Relaxed structures: In0.1875Al0.8125N/Al0.5Ga0.5N on In0.1875Al0.8125N(10−10)

Each layer is strained to the substrate's lattice, and an alloy is one quasirandom cell.

Bulk In0.1875Al0.8125N, strained in its (10-10) plane (In0.1875Al0.8125N), relaxed in r2SCAN+rVV10:
{"group": "Cm", "cell": {"a": 11.031, "b": 6.368, "c": 10.22, "beta": 90.0}, "sites": [["Al", "2a", 0.1651, 0.5, 0.6286], ["Al", "2a", 0.1672, 0, 0.6224], ["Al", "2a", 0.3343, 0, 0.8694], ["Al", "2a", 0.3351, 0.5, 0.8686], ["Al", "2a", 0.3372, 0, 0.3767], ["Al", "4b", 0.0809, 0.2519, 0.3836], ["Al", "4b", 0.082, 0.2488, 0.8648], ["Al", "4b", 0.4161, 0.2477, 0.6292], ["Al", "4b", 0.4182, 0.247, 0.1166], ["In", "2a", 0.1647, 0.5, 0.1215], ["In", "2a", 0.1664, 0, 0.127], ["In", "2a", 0.3374, 0.5, 0.3774], ["N", "2a", 0.1535, 0.5, 0.3299], ["N", "2a", 0.1665, 0, 0.3376], ["N", "2a", 0.1667, 0.5, 0.8144], ["N", "2a", 0.1681, 0, 0.8096], ["N", "2a", 0.3333, 0.5, 0.5853], ["N", "2a", 0.3351, 0, 0.5646], ["N", "2a", 0.3448, 0, 0.0546], ["N", "2a", 0.3463, 0.5, 0.0576], ["N", "4b", 0.0704, 0.2473, 0.0456], ["N", "4b", 0.0812, 0.2504, 0.5701], ["N", "4b", 0.4156, 0.2482, 0.8122], ["N", "4b", 0.4247, 0.2295, 0.3054]]}

Bulk Al0.5Ga0.5N, strained in its (10-10) plane (8 Al, 8 Ga and 16 N atoms), relaxed in r2SCAN+rVV10:
32
Lattice="10.22 0 0 0 6.368 0 0 -3.184 5.4046" pbc="T T T"
N 0.712 1.594 0.91
Al 3.797 1.596 0.904
N 5.705 1.631 0.931
Ga 8.959 1.598 0.905
N 5.775 4.74 0.933
Ga 3.818 4.77 0.912
Ga 8.945 4.768 0.91
N 0.694 4.775 0.951
Al 1.289 0.003 1.797
N 3.189 0.034 1.808
Ga 6.361 0.01 1.8
N 8.311 0.005 1.791
N 3.175 3.148 1.815
Al 1.28 3.182 1.805
Al 6.367 3.176 1.806
N 8.276 3.177 1.831
N 0.699 -0.037 3.594
Al 3.797 -0.006 3.604
N 5.693 -0.002 3.616
Ga 8.959 -0.005 3.608
N 0.632 3.224 3.59
Al 3.811 3.19 3.6
N 5.71 3.187 3.574
Al 8.945 3.188 3.597
Al 1.287 -1.599 4.499
N 3.2 -1.598 4.493
Ga 6.361 -1.594 4.502
N 8.324 -1.627 4.476
Ga 1.281 1.601 4.494
N 3.238 1.597 4.455
Ga 6.371 1.595 4.492
N 8.34 1.626 4.471

A superlattice of the two layers (42 Al, 16 Ga, 6 In and 64 N atoms), relaxed in r2SCAN:
128
Lattice="10.22 0 0 0 6.368 0 0 0 21.8405" pbc="T T T"
N 0.494 1.565 0.701
N 0.474 4.8 0.751
Al 3.922 1.572 0.874
Al 8.863 1.572 0.925
Al 3.935 4.795 0.887
Al 8.847 4.793 0.932
N 5.818 1.589 1
N 5.829 4.777 1.005
N 3.359 3.183 1.627
In 1.298 0.005 1.832
In 1.234 3.176 1.791
N 3.442 0 1.856
Al 6.383 0.002 1.903
N 8.299 0.003 1.888
Al 6.444 3.18 1.865
N 8.35 3.179 1.855
Al 3.86 0 3.727
N 5.782 0 3.733
Al 8.902 0 3.712
In 3.854 3.183 3.674
N 5.985 3.183 3.706
Al 8.896 3.183 3.712
N 0.573 0.001 3.814
N 0.608 3.182 3.819
Al 1.212 1.574 4.631
Al 6.44 1.579 4.608
N 8.315 1.582 4.597
Al 1.212 4.794 4.628
Al 6.439 4.788 4.608
N 8.315 4.785 4.597
N 3.137 1.469 4.678
N 3.138 4.898 4.679
N 0.489 1.608 6.32
N 0.49 4.761 6.319
Al 3.925 1.58 6.403
N 5.833 1.588 6.419
Al 8.857 1.599 6.423
Al 3.924 4.786 6.407
N 5.833 4.78 6.42
Al 8.857 4.769 6.423
N 3.374 0.001 7.214
Al 6.433 0.001 7.333
N 3.45 3.18 7.34
Al 6.375 3.183 7.347
In 1.246 0 7.392
N 8.338 0.001 7.352
In 1.301 3.184 7.404
N 8.29 3.184 7.358
N 5.99 0.002 9.181
Al 8.88 0.005 9.206
Al 3.866 3.18 9.207
N 5.782 3.185 9.18
Al 8.887 3.182 9.183
In 3.865 0.008 9.252
N 0.582 0.006 9.423
N 0.544 3.182 9.39
Al 6.414 1.615 10.084
N 8.299 1.61 10.058
N 3.099 4.628 10.125
Al 6.427 4.756 10.073
N 8.31 4.762 10.051
Al 1.215 1.622 10.211
N 3.121 1.746 10.182
Al 1.205 4.751 10.199
Al 3.79 1.628 11.947
N 5.711 1.637 11.858
Ga 8.936 1.609 11.913
Ga 3.797 4.739 11.943
N 5.769 4.733 11.854
Ga 8.935 4.761 11.911
N 0.68 1.6 12.008
N 0.686 4.77 11.998
N 3.188 0.034 12.818
Ga 6.339 0.005 12.77
N 8.293 0.002 12.789
Al 6.349 3.18 12.79
Al 1.276 6.367 12.838
N 3.166 3.148 12.885
Al 1.265 3.187 12.866
N 8.256 3.183 12.85
N 0.616 3.228 14.633
Al 3.808 3.19 14.647
N 5.703 3.187 14.571
Al 8.929 3.19 14.621
N 0.689 6.327 14.625
Al 3.791 6.361 14.624
N 5.687 6.365 14.604
Ga 8.944 6.363 14.62
Ga 1.272 1.6 15.511
N 3.234 1.592 15.486
Ga 6.363 1.594 15.502
N 8.331 1.625 15.495
N 8.312 4.743 15.503
Al 1.278 4.77 15.524
N 3.196 4.774 15.525
Ga 6.352 4.775 15.515
Ga 3.815 1.587 17.349
Ga 8.935 1.586 17.349
N 0.701 4.776 17.323
Al 3.795 4.78 17.338
Ga 8.946 4.781 17.344
N 0.688 1.592 17.362
N 5.772 1.556 17.359
N 5.702 4.813 17.359
Al 1.284 3.188 18.198
Ga 6.351 3.192 18.25
N 8.304 3.188 18.249
N 3.171 6.329 18.245
Al 1.272 6.364 18.199
Al 6.36 6.359 18.243
N 3.189 3.221 18.251
N 8.266 6.362 18.276
N 0.625 0.035 19.955
Al 3.803 0 20.029
N 5.7 0.001 20.016
Al 8.936 0.002 20.05
N 0.702 3.148 19.975
Al 3.784 3.184 20.062
N 5.682 3.181 20.081
Ga 8.956 3.181 20.08
Al 1.266 1.574 20.86
N 3.198 1.567 20.936
Ga 1.272 4.792 20.862
N 3.257 4.799 20.947
N 8.312 1.549 20.957
Ga 6.372 1.582 20.954
Ga 6.37 4.785 20.954
N 8.319 4.817 20.956
